Relaxed crystal structures

VAu5BeSb3 (P4/mmm), relaxed in r2SCAN+rVV10:
{"group": "P4/mmm", "cell": {"a": 4.097, "c": 12.624}, "sites": [["V", "1a", 0, 0, 0], ["Au", "1b", 0, 0, 0.5], ["Au", "4i", 0, 0.5, 0.1372], ["Be", "1c", 0.5, 0.5, 0], ["Sb", "1d", 0.5, 0.5, 0.5], ["Sb", "2g", 0, 0, 0.2888]]}

VAu5BeSb3 (P4/m), relaxed in r2SCAN+rVV10:
{"group": "P4/m", "cell": {"a": 6.458, "c": 17.851}, "sites": [["Sb", "4j", 0.341, 0.1525, 0], ["V", "2g", 0, 0, 0.0852], ["V", "2h", 0.5, 0.5, 0.0746], ["Sb", "8l", 0.1784, 0.3436, 0.1683], ["Au", "2g", 0, 0, 0.3061], ["Au", "8l", 0.3904, 0.2002, 0.2996], ["Au", "2h", 0.5, 0.5, 0.4199], ["Au", "8l", 0.1016, 0.3001, 0.4206], ["Be", "4k", 0.4015, 0.1961, 0.5]]}

VAu5BeSb3 (Pm), relaxed in r2SCAN+rVV10:
{"group": "Pm", "cell": {"a": 6.437, "b": 3.889, "c": 16.187, "beta": 103.22}, "sites": [["Au", "1a", 0, 0, 0], ["Au", "1a", 0.4858, 0, 0.0049], ["Sb", "1b", 0.0845, 0.5, 0.1169], ["Sb", "1a", 0.5631, 0, 0.1742], ["V", "1b", -0.149, 0.5, 0.2352], ["V", "1b", 0.3933, 0.5, 0.2677], ["Sb", "1a", 0.1165, 0, 0.3083], ["Sb", "1b", 0.7911, 0.5, 0.3995], ["Au", "1a", 0.0984, 0, 0.4833], ["Au", "1a", 0.5033, 0, 0.4198], ["Sb", "1b", 0.4414, 0.5, 0.5396], ["Sb", "1a", 1.0379, 0, 0.6454], ["Au", "1b", 0.3473, 0.5, 0.7051], ["Au", "1b", 0.7712, 0.5, 0.6879], ["Be", "1a", 0.578, 0, 0.7273], ["Be", "1b", 0.6779, 0.5, 0.0687], ["Au", "1a", 0.3811, 0, 0.8313], ["Au", "1a", 0.8983, 0, 0.8221], ["Au", "1b", 0.186, 0.5, 0.9119], ["Au", "1b", 0.6937, 0.5, 0.9172]]}

VAu5BeSb3 (Pmm2), relaxed in r2SCAN+rVV10:
{"group": "Pmm2", "cell": {"a": 5.654, "b": 4.217, "c": 65.368}, "sites": [["Au", "2e", 0.2541, 0, 0], ["Sb", "1b", 0, 0.5, 0.0187], ["Sb", "1c", 0.5, 0, 0.0379], ["V", "2f", 0.2551, 0.5, 0.0548], ["Sb", "1a", 0, 0, 0.0697], ["Sb", "1d", 0.5, 0.5, 0.0911], ["V", "2e", 0.249, 0, 0.1064], ["Sb", "1b", 0, 0.5, 0.1221], ["Sb", "1c", 0.5, 0, 0.1429], ["V", "2f", 0.2505, 0.5, 0.1586], ["Sb", "1a", 0, 0, 0.174], ["Sb", "1d", 0.5, 0.5, 0.1952], ["V", "2e", 0.2473, 0, 0.2103], ["Sb", "1b", 0, 0.5, 0.2272], ["Sb", "1c", 0.5, 0, 0.2468], ["Au", "2f", 0.2482, 0.5, 0.2662], ["Sb", "1a", 0, 0, 0.2875], ["Sb", "1d", 0.5, 0.5, 0.3053], ["Au", "2e", 0.2502, 0, 0.3264], ["Sb", "1b", 0, 0.5, 0.3471], ["Sb", "1c", 0.5, 0, 0.3652], ["Au", "2f", 0.25, 0.5, 0.3858], ["Sb", "1a", 0, 0, 0.4065], ["Sb", "1d", 0.5, 0.5, 0.4247], ["Au", "2e", 0.25, 0, 0.4454], ["Sb", "1b", 0, 0.5, 0.466], ["Sb", "1c", 0.5, 0, 0.4842], ["Au", "2f", 0.2501, 0.5, 0.5049], ["Sb", "1a", 0, 0, 0.5254], ["Sb", "1d", 0.5, 0.5, 0.5439], ["Au", "2e", 0.25, 0, 0.5644], ["Sb", "1b", 0, 0.5, 0.5849], ["Sb", "1c", 0.5, 0, 0.6038], ["Au", "2f", 0.2489, 0.5, 0.6239], ["Sb", "1a", 0, 0, 0.6448], ["Sb", "1d", 0.5, 0.5, 0.6628], ["Au", "2e", 0.2474, 0, 0.6829], ["Au", "1b", 0, 0.5, 0.7045], ["Au", "1d", 0.5, 0.5, 0.7081], ["Au", "2e", 0.2461, 0, 0.7281], ["Au", "1b", 0, 0.5, 0.7536], ["Au", "1d", 0.5, 0.5, 0.7539], ["Be", "2e", 0.2428, 0, 0.7636], ["Be", "2f", 0.2489, 0.5, 0.7835], ["Au", "1a", 0, 0, 0.7939], ["Au", "1c", 0.5, 0, 0.7929], ["Au", "2f", 0.2504, 0.5, 0.819], ["Au", "1a", 0, 0, 0.8415], ["Au", "1c", 0.5, 0, 0.841], ["Au", "2f", 0.2494, 0.5, 0.8636], ["Au", "1a", 0, 0, 0.8898], ["Au", "1c", 0.5, 0, 0.8884], ["Be", "2f", 0.2489, 0.5, 0.8991], ["Be", "2e", 0.26, 0, 0.9189], ["Au", "1b", 0, 0.5, 0.929], ["Au", "1d", 0.5, 0.5, 0.9289], ["Au", "2e", 0.2543, 0, 0.9544], ["Au", "1b", 0, 0.5, 0.9745], ["Au", "1d", 0.5, 0.5, 0.9779]]}

VAu3 (Pm-3m), relaxed in r2SCAN+rVV10:
{"group": "Pm-3m", "cell": {"a": 4.067}, "sites": [["V", "1a", 0, 0, 0], ["Au", "3c", 0, 0.5, 0.5]]}

VAu3 (P4/mmm), relaxed in r2SCAN+rVV10:
{"group": "P4/mmm", "cell": {"a": 2.887, "c": 7.949}, "sites": [["V", "1a", 0, 0, 0], ["Au", "2h", 0.5, 0.5, 0.2345], ["Au", "1b", 0, 0, 0.5]]}

VAu5BeSb3 (Cm), relaxed in r2SCAN+rVV10:
{"group": "Cm", "cell": {"a": 133.284, "b": 4.186, "c": 5.646, "beta": 91.1}, "sites": [["Au", "2a", 0, 0, 0], ["Au", "2a", -0.0001, 0, 0.5109], ["Sb", "2a", 0.5093, 0, 0.2608], ["Sb", "2a", 0.0184, 0, 0.7621], ["V", "2a", 0.5269, 0, 0.0125], ["V", "2a", 0.527, 0, 0.5227], ["Sb", "2a", 0.0345, 0, 0.2691], ["Sb", "2a", 0.5448, 0, 0.7777], ["V", "2a", 0.0526, 0, 0.0298], ["V", "2a", 0.0523, 0, 0.5279], ["Sb", "2a", 0.5602, 0, 0.2862], ["Sb", "2a", 0.0703, 0, 0.7827], ["V", "2a", 0.5778, 0, 0.0404], ["V", "2a", 0.5784, 0, 0.5419], ["Sb", "2a", 0.0859, 0, 0.2883], ["Sb", "2a", 0.596, 0, 0.8075], ["V", "2a", 0.1042, 0, 0.0512], ["V", "2a", 0.1034, 0, 0.5509], ["Sb", "2a", 0.6113, 0, 0.3174], ["Sb", "2a", 0.1219, 0, 0.7714], ["Au", "2a", 0.6288, 0, 0.0603], ["Au", "2a", 0.6336, 0, 0.5644], ["Sb", "2a", 0.1405, 0, 0.2662], ["Sb", "2a", 0.6527, 0, 0.752], ["Au", "2a", 0.1591, 0, 0.0421], ["Sb", "2a", 0.6652, 0, 0.3367], ["Sb", "2a", 0.1778, 0, 0.834], ["Au", "2a", 0.6842, 0, 0.5492], ["Sb", "2a", 0.1903, 0, 0.2607], ["Sb", "2a", 0.7028, 0, 0.7746], ["Au", "2a", 0.2091, 0, 0.0687], ["Sb", "2a", 0.7154, 0, 0.3631], ["Sb", "2a", 0.2278, 0, 0.8703], ["Au", "2a", 0.7341, 0, 0.582], ["Sb", "2a", 0.2404, 0, 0.2944], ["Sb", "2a", 0.7529, 0, 0.7945], ["Au", "2a", 0.259, 0, 0.0885], ["Sb", "2a", 0.7653, 0, 0.381], ["Sb", "2a", 0.2781, 0, 0.904], ["Au", "2a", 0.7837, 0, 0.6098], ["Sb", "2a", 0.2912, 0, 0.34], ["Sb", "2a", 0.8014, 0, 0.8896], ["Au", "2a", 0.3106, 0, 0.1848], ["Au", "2a", 0.3116, 0, 0.6738], ["Au", "2a", 0.822, 0, 0.4286], ["Au", "2a", 0.8231, 0, 0.9299], ["Au", "2a", 0.3331, 0, 0.1881], ["Au", "2a", 0.3339, 0, 0.6841], ["Au", "2a", 0.8445, 0, 0.4389], ["Au", "2a", 0.8446, 0, 0.9415], ["Au", "2a", 0.3569, 0, 0.1947], ["Au", "2a", 0.3571, 0, 0.6948], ["Be", "2a", 0.8619, 0, 0.4464], ["Be", "2a", 0.862, 0, 0.9468], ["Be", "2a", 0.3716, 0, 0.45], ["Be", "2a", 0.3717, 0, 0.9526], ["Au", "2a", 0.8766, 0, 0.2035], ["Au", "2a", 0.8766, 0, 0.7031], ["Au", "2a", 0.389, 0, 0.4582], ["Au", "2a", 0.389, 0, 0.9582], ["Au", "2a", 0.9, 0, 0.2129], ["Au", "2a", 0.8999, 0, 0.713], ["Au", "2a", 0.411, 0, 0.4678], ["Au", "2a", 0.411, 0, 0.9677], ["Au", "2a", 0.9219, 0, 0.2223], ["Au", "2a", 0.9219, 0, 0.7226], ["Au", "2a", 0.4343, 0, 0.4776], ["Au", "2a", 0.4344, 0, 0.9774], ["Be", "2a", 0.9393, 0, 0.2301], ["Be", "2a", 0.9393, 0, 0.7292], ["Be", "2a", 0.449, 0, 0.2352], ["Be", "2a", 0.4491, 0, 0.7334], ["Au", "2a", 0.954, 0, 0.4866], ["Au", "2a", 0.9539, 0, 0.9862], ["Au", "2a", 0.4664, 0, 0.2414], ["Au", "2a", 0.4665, 0, 0.7417], ["Au", "2a", 0.9774, 0, 0.498], ["Au", "2a", 0.9774, 0, 0.9944], ["Au", "2a", 0.4878, 0, 0.2504], ["Au", "2a", 0.4887, 0, 0.7511]]}

VAu5BeSb3 (C2/m), relaxed in r2SCAN+rVV10:
{"group": "C2/m", "cell": {"a": 175.067, "b": 4.219, "c": 4.249, "beta": 92.06}, "sites": [["Sb", "4i", 0.0095, 0, 0.0437], ["Sb", "4i", 0.5083, 0, 0.5047], ["Sb", "4i", 0.0262, 0, 1.0526], ["Sb", "4i", 0.5274, 0, 0.5917], ["Sb", "4i", 0.0452, 0, 0.1407], ["Sb", "4i", 0.5441, 0, 0.6025], ["Sb", "4i", 0.0619, 0, 1.1479], ["Sb", "4i", 0.5629, 0, 0.6858], ["Sb", "4i", 0.0807, 0, 0.2347], ["Sb", "4i", 0.5798, 0, 0.6967], ["Sb", "4i", 0.0976, 0, 1.2431], ["Sb", "4i", 0.5984, 0, 0.7831], ["Au", "4i", 0.1136, 0, 0.2965], ["Au", "4i", 0.6137, 0, -0.2017], ["Au", "4i", 0.125, 0, -0.1862], ["Au", "4i", 0.625, 0, 0.3139], ["V", "4i", 0.1351, 0, 0.3291], ["V", "4i", 0.6353, 0, -0.1712], ["Au", "4i", 0.1454, 0, -0.1559], ["Au", "4i", 0.6454, 0, 0.3438], ["Au", "4i", 0.1568, 0, 0.361], ["Au", "4i", 0.6568, 0, -0.1392], ["Au", "4i", 0.1681, 0, -0.1222], ["Au", "4i", 0.6681, 0, 0.3779], ["V", "4i", 0.1783, 0, 0.3929], ["V", "4i", 0.6783, 0, -0.107], ["Au", "4i", 0.1886, 0, -0.0918], ["Au", "4i", 0.6886, 0, 0.4082], ["Au", "4i", 0.2004, 0, 0.4258], ["Au", "4i", 0.7004, 0, -0.0742], ["Be", "4i", 0.2083, 0, -0.0624], ["Be", "4i", 0.7083, 0, 0.4376], ["Au", "4i", 0.2164, 0, 0.4498], ["Au", "4i", 0.7164, 0, -0.0502], ["Au", "4i", 0.2282, 0, -0.0326], ["Au", "4i", 0.7282, 0, 0.4674], ["Be", "4i", 0.2361, 0, 0.4793], ["Be", "4i", 0.7361, 0, -0.0207], ["Au", "4i", 0.2441, 0, -0.0088], ["Au", "4i", 0.7441, 0, 0.4912]]}

Au3Sb4 (P2/m), no spin, relaxed in r2SCAN+rVV10:
{"group": "P2/m", "cell": {"a": 4.321, "b": 4.281, "c": 19.212, "beta": 99.01}, "sites": [["Sb", "1a", 0, 0, 0], ["Sb", "1e", 0.5, 0.5, 0], ["Sb", "2m", 0.1243, 0, 0.1592], ["Sb", "2n", 0.5972, 0.5, 0.1627], ["Sb", "2m", -0.13, 0, 0.3086], ["Au", "2m", 0.4295, 0, 0.3984], ["Au", "2n", 0.9309, 0.5, 0.3987], ["Au", "1c", 0, 0, 0.5], ["Au", "1h", 0.5, 0.5, 0.5]]}

VAu5BeSb3 (Pmma), relaxed in r2SCAN+rVV10:
{"group": "Pmma", "cell": {"a": 5.585, "b": 7.003, "c": 10.41}, "sites": [["V", "2a", 0, 0, 0], ["Sb", "2e", 0.25, 0, 0.2255], ["Sb", "4k", 0.25, 0.2888, 0.8838], ["Au", "8l", 0.002, 0.2993, 0.3537], ["Au", "2e", 0.25, 0, 0.5147], ["Be", "2f", 0.25, 0.5, 0.5022]]}

VAu5BeSb3 (Fmmm), relaxed in r2SCAN+rVV10:
{"group": "Fmmm", "cell": {"a": 4.162, "b": 12.528, "c": 59.524}, "sites": [["V", "16m", 0, 0.1913, 0.1091], ["Au", "8h", 0, 0.1589, 0], ["Au", "8i", 0, 0, 0.0843], ["Au", "8i", 0, 0, 0.1326], ["Au", "8i", 0, 0, 0.2314], ["Au", "16m", 0, 0.1605, 0.2671], ["Au", "16m", 0, 0.1672, 0.3138], ["Au", "16m", 0, 0.1685, 0.4674], ["Be", "16m", 0, 0.1741, 0.2108], ["Sb", "8i", 0, 0, 0.0322], ["Sb", "8i", 0, 0, 0.1849], ["Sb", "16m", 0, 0.1431, 0.3595], ["Sb", "16m", 0, 0.1426, 0.4225]]}

VAu4Sb3 (Cmmm), relaxed in r2SCAN+rVV10:
{"group": "Cmmm", "cell": {"a": 4.174, "b": 12.483, "c": 13}, "sites": [["V", "4j", 0, 0.191, 0.5], ["Au", "4i", 0, 0.1606, 0], ["Au", "8n", 0, 0.3318, 0.1501], ["Au", "4k", 0, 0, 0.3888], ["Sb", "4k", 0, 0, 0.1452], ["Sb", "8n", 0, 0.3579, 0.3557]]}
